Relaxed crystal structures

Na2ZrBr6 (P21/c), relaxed in r2SCAN:
{"group": "P2_1/n", "cell": {"a": 6.969, "b": 7.439, "c": 10.443, "beta": 92.6}, "sites": [["Zr", "2a", 0, 0, 0], ["Na", "4e", 0.5449, 0.9012, 0.2321], ["Br", "4e", 0.1433, 0.0432, 0.2364], ["Br", "4e", 0.6948, 0.1867, 0.0606], ["Br", "4e", 0.1686, 0.3001, 0.9313]]}

Cs2ZrBr6 (Fm-3m), relaxed in r2SCAN:
{"group": "Fm-3m", "cell": {"a": 10.993}, "sites": [["Zr", "4a", 0, 0, 0], ["Cs", "8c", 0.25, 0.25, 0.25], ["Br", "24e", 0.24, 0, 0]]}

Na3AlZrBr10 (R3m), relaxed in r2SCAN:
{"group": "R3m", "cell": {"a": 10.543, "c": 16.471}, "sites": [["Na", "9b", 0.144, 0.856, 0], ["Al", "3a", 0, 0, 0.8306], ["Zr", "3a", 0, 0, 0.2094], ["Br", "3a", 0, 0, 0.6933], ["Br", "9b", 0.1183, 0.8817, 0.301], ["Br", "9b", 0.2157, 0.7843, 0.5533], ["Br", "9b", 0.2162, 0.7838, 0.7816]]}

Na2ZrBr6 (P-31m), relaxed in r2SCAN:
{"group": "P-31m", "cell": {"a": 7.043, "c": 6.351}, "sites": [["Zr", "1a", 0, 0, 0], ["Na", "2d", "1/3", "2/3", 0.5], ["Br", "6k", 0.3091, 0, 0.2348]]}

K3AlZrBr10 (R3m), relaxed in r2SCAN:
{"group": "R3m", "cell": {"a": 11.861, "c": 15.392}, "sites": [["K", "9b", 0.1454, 0.8546, 0], ["Al", "3a", 0, 0, 0.8094], ["Zr", "3a", 0, 0, 0.2325], ["Br", "3a", 0, 0, 0.6622], ["Br", "9b", 0.1056, 0.8944, 0.3276], ["Br", "9b", 0.228, 0.772, 0.5332], ["Br", "9b", 0.2274, 0.7726, 0.7988]]}

K3ZrBBr10 (R3m), relaxed in r2SCAN:
{"group": "R3m", "cell": {"a": 11.872, "c": 15.192}, "sites": [["K", "9b", 0.1445, 0.8555, 0], ["B", "3a", 0, 0, 0.8146], ["Zr", "3a", 0, 0, 0.2361], ["Br", "3a", 0, 0, 0.6844], ["Br", "9b", 0.1055, 0.8945, 0.3325], ["Br", "9b", 0.24, 0.76, 0.5287], ["Br", "9b", 0.2276, 0.7724, 0.8009]]}

Rb3ZrBBr10 (R3m), relaxed in r2SCAN:
{"group": "R3m", "cell": {"a": 12.427, "c": 15.328}, "sites": [["Rb", "9b", 0.1448, 0.8552, 0], ["B", "3a", 0, 0, 0.8088], ["Zr", "3a", 0, 0, 0.2392], ["Br", "3a", 0, 0, 0.6796], ["Br", "9b", 0.1008, 0.8992, 0.3343], ["Br", "9b", 0.2441, 0.7559, 0.5221], ["Br", "9b", 0.2324, 0.7676, 0.8041]]}

K3AlZrBr10 (P1), relaxed in r2SCAN:
{"group": "P1", "cell": {"a": 7.481, "b": 7.528, "c": 10.526, "alpha": 87.76, "beta": 92.66, "gamma": 89.55}, "sites": [["Zr", "1a", 0, 0, 0], ["Al", "1a", 0.4554, 0.5597, 0.5007], ["K", "1a", 0.5306, 0.9657, 0.2146], ["K", "1a", 0.0049, 0.5064, 0.2094], ["K", "1a", 0.4728, 0.0669, 0.7931], ["Br", "1a", -0.0081, 0.9499, 0.2553], ["Br", "1a", 0.0082, 0.0503, 0.7574], ["Br", "1a", 0.2524, 0.2411, 0.0395], ["Br", "1a", 0.7478, 0.7621, 0.9771], ["Br", "1a", 0.753, 0.2507, 0.0168], ["Br", "1a", 0.2518, 0.7543, 1.0018], ["Br", "1a", 0.1741, 0.4399, 0.5097], ["Br", "1a", 0.5595, 0.5113, 0.2987], ["Br", "1a", 0.4414, 0.8682, 0.516], ["Br", "1a", 0.6464, 0.4365, 0.6565]]}

K3AlZrBr10 (P1), relaxed in r2SCAN:
{"group": "P1", "cell": {"a": 7.583, "b": 7.506, "c": 19.613, "alpha": 89.72, "beta": 92.76, "gamma": 92.61}, "sites": [["Zr", "1a", 0, 0, 0], ["Zr", "1a", 0.545, 0.5084, 0.2744], ["Al", "1a", 1.0198, 0.0964, 0.535], ["Al", "1a", 0.4919, 0.5716, 0.7421], ["K", "1a", 0.5266, 1.0047, 0.1279], ["K", "1a", 0.026, 0.5073, 0.1211], ["K", "1a", 0.0747, 0.4739, 0.3813], ["K", "1a", 0.5449, 0.0127, 0.3914], ["K", "1a", 0.8894, 0.2191, 0.7087], ["K", "1a", 0.4707, 0.0549, 0.8957], ["Br", "1a", 0.9791, 0.9503, 0.1345], ["Br", "1a", 0.0297, 0.0569, 0.8694], ["Br", "1a", 0.2607, 0.247, 0.0268], ["Br", "1a", 0.7447, 0.7648, 0.978], ["Br", "1a", 0.7702, 0.2523, 0.0105], ["Br", "1a", 0.2443, 0.7617, 1.0025], ["Br", "1a", 0.515, 0.4606, 0.4081], ["Br", "1a", 0.575, 0.5555, 0.1437], ["Br", "1a", 0.8005, 0.7476, 0.3018], ["Br", "1a", 0.2846, 0.2674, 0.2508], ["Br", "1a", 0.3097, 0.7577, 0.2747], ["Br", "1a", 0.7736, 0.2527, 0.273], ["Br", "1a", 0.7322, 0.9857, 0.5456], ["Br", "1a", 0.1099, 0.0262, 0.4264], ["Br", "1a", 1.0214, 0.4042, 0.5444], ["Br", "1a", 0.1937, 0.9827, 0.6211], ["Br", "1a", 0.1978, 0.5385, 0.7658], ["Br", "1a", 0.556, 0.464, 0.6374], ["Br", "1a", 0.5791, 0.8734, 0.7513], ["Br", "1a", 0.6594, 0.4187, 0.8244]]}

K3ZrBBr10 (R3c), relaxed in r2SCAN:
{"group": "R3c", "cell": {"a": 11.45, "c": 29.218}, "sites": [["K", "18b", 0.0274, 0.2937, 0], ["B", "6a", 0, 0, 0.0993], ["Zr", "6a", 0, 0, 0.3831], ["Br", "6a", 0, 0, 0.1677], ["Br", "18b", 0.0376, 0.2048, 0.8329], ["Br", "18b", 0.1573, 0.4674, 0.1028], ["Br", "18b", 0.1853, 0.4856, 0.2414]]}

Na2ZrCl6 (P321), relaxed in r2SCAN:
{"group": "P321", "cell": {"a": 11.515, "c": 6.253}, "sites": [["Zr", "1a", 0, 0, 0], ["Zr", "2d", "1/3", "2/3", 0.5053], ["Na", "3e", 0.3559, 0, 0], ["Na", "3f", 0.691, 0, 0.5], ["Cl", "6g", 0.1123, 0.9086, 0.7735], ["Cl", "6g", 0.4187, 0.5495, 0.7335], ["Cl", "6g", 0.2371, 0.7738, 0.2767]]}

Na2ZrCl6 (Pnnm), relaxed in r2SCAN:
{"group": "Pnnm", "cell": {"a": 6.129, "b": 6.464, "c": 11.927}, "sites": [["Zr", "2a", 0, 0, 0], ["Na", "4e", 0, 0, 0.3351], ["Cl", "4g", 0.2386, 0.3109, 0], ["Cl", "8h", 0.2728, 0.3447, 0.3502]]}
